Relaxed point defects in PdGe (Pnma)

Each is one defect in a periodic cell, named by the atoms that it adds and removes. Nearby atoms may have rearranged, and its site needn't be the most stable one. Unless it was free, the lattice is the bulk crystal's, which may come from another functional.

P in place of one Pd atom (Ge32PPd31), relaxed in r2SCAN:
64
Lattice="-5.7637 7.1448 -6.2697 5.7637 7.1448 -6.2697 0 14.2897 -25.0789" pbc="T T T"
Pd -2.89 24.085 -33.279
Pd 2.935 24.096 -33.3
Pd 0.034 24.117 -32.56
Ge -4.182 22.33 -31.871
Ge 1.838 22.329 -31.847
Pd -0.007 22.33 -30.179
Ge 1.089 20.562 -28.725
Ge -4.719 20.379 -28.61
Ge -1.085 18.833 -27.778
Ge 4.674 18.722 -27.717
Pd 2.915 20.532 -27.026
Pd -2.861 20.583 -26.995
Pd 0.018 17.102 -26.362
Pd 0.025 20.563 -26.292
Ge -3.912 18.725 -25.56
Ge 1.812 18.767 -25.579
Ge 3.938 16.95 -24.626
Ge -1.765 17.01 -24.601
Pd -0.027 18.817 -23.89
P 0.317 15.186 -23.443
Pd -2.857 15.185 -23.187
Pd 2.861 15.185 -23.191
Ge -4.675 16.953 -22.455
Ge 1.045 17.137 -22.34
Ge 4.709 15.185 -21.488
Ge -1.115 15.185 -21.307
Pd -2.849 16.983 -20.756
Pd 2.902 16.933 -20.725
Pd 0.027 13.343 -19.973
Pd 0.027 17.028 -19.973
Ge -3.938 15.185 -19.306
Ge 1.788 15.185 -19.282
Ge -1.817 13.388 -18.306
Ge 3.948 13.42 -18.317
Pd -0.027 11.562 -17.637
Pd -0.031 15.185 -17.606
Pd -2.913 11.594 -16.899
Pd 2.861 11.629 -16.874
Ge -4.683 13.426 -16.158
Ge 1.058 13.373 -16.202
Ge -1.085 11.536 -15.239
Ge 4.674 11.648 -15.178
Pd -2.829 13.418 -14.491
Pd 2.874 13.429 -14.469
Pd 0.025 9.807 -13.752
Pd 0.018 13.267 -13.822
Ge -3.912 11.645 -13.02
Ge 1.812 11.603 -13.039
Ge -1.815 9.805 -12.047
Ge 3.947 9.837 -12.036
Pd -0.027 11.553 -11.35
Pd -0.018 8.04 -11.345
Pd -2.917 8.04 -10.593
Pd 2.876 8.04 -10.596
Ge 1.08 9.798 -9.889
Ge -4.706 9.852 -9.932
Ge -1.079 8.04 -8.902
Ge 4.737 8.04 -8.898
Pd 0.034 6.252 -7.48
Ge 3.999 6.215 -5.791
Ge -1.826 6.275 -5.816
Pd -0.027 4.518 -5.096
Pd -2.914 4.486 -4.359
Pd 2.861 4.451 -4.335

P in place of one Ge atom (Ge31PPd32), relaxed in r2SCAN:
64
Lattice="-5.7637 7.1448 -6.2697 5.7637 7.1448 -6.2697 0 14.2897 -25.0789" pbc="T T T"
Pd -2.859 24.116 -33.296
Pd 2.908 24.104 -33.292
Pd 0.022 24.107 -32.557
Ge -3.95 22.33 -31.849
Ge 1.815 22.33 -31.844
Pd -0.016 22.33 -30.153
Ge 1.074 20.546 -28.699
Ge -4.691 20.554 -28.705
Ge -1.093 18.785 -27.702
Ge 4.711 18.773 -27.709
Pd 2.915 20.546 -27.01
Pd -2.883 20.617 -26.968
Pd 0.022 16.983 -26.282
Pd 0.022 20.545 -26.269
Ge -3.942 18.744 -25.572
Ge 1.821 18.754 -25.57
Ge -1.815 16.972 -24.59
Ge 3.952 16.966 -24.596
Pd -0.023 15.185 -23.887
Pd -0.011 18.744 -23.878
Pd -2.905 15.185 -23.142
Pd 2.865 15.185 -23.146
Ge -4.69 16.969 -22.429
Ge 1.072 16.96 -22.435
Ge -1.068 15.185 -21.461
Ge 4.716 15.185 -21.458
Pd 2.88 16.897 -20.698
Pd -2.848 16.969 -20.74
Pd 0.054 13.431 -19.995
Pd 0.055 16.939 -19.995
Ge -3.939 15.186 -19.293
P 1.781 15.185 -19.272
Ge -1.806 13.384 -18.314
Ge 3.967 13.384 -18.303
Pd -0.019 11.595 -17.608
Pd 0.022 15.185 -17.64
Pd -2.9 11.591 -16.861
Pd 2.868 11.613 -16.865
Ge -4.687 13.398 -16.174
Ge 1.059 13.382 -16.162
Ge -1.093 11.586 -15.163
Ge 4.711 11.597 -15.17
Pd -2.856 13.411 -14.483
Pd 2.905 13.398 -14.487
Pd 0.021 9.826 -13.73
Pd 0.022 13.387 -13.743
Ge -3.942 11.626 -13.033
Ge 1.821 11.616 -13.031
Ge -1.797 9.841 -12.034
Ge 3.959 9.841 -12.044
Pd -0.023 8.041 -11.344
Pd -0.011 11.626 -11.338
Pd -2.918 8.04 -10.651
Pd 2.883 8.04 -10.61
Ge -4.705 9.843 -9.892
Ge 1.077 9.827 -9.904
Ge -1.083 8.04 -8.936
Ge 4.716 8.04 -8.923
Pd 0.022 6.263 -7.479
Ge -1.812 6.259 -5.787
Ge 3.948 6.253 -5.781
Pd -0.019 4.485 -5.068
Pd -2.9 4.488 -4.321
Pd 2.868 4.468 -4.326
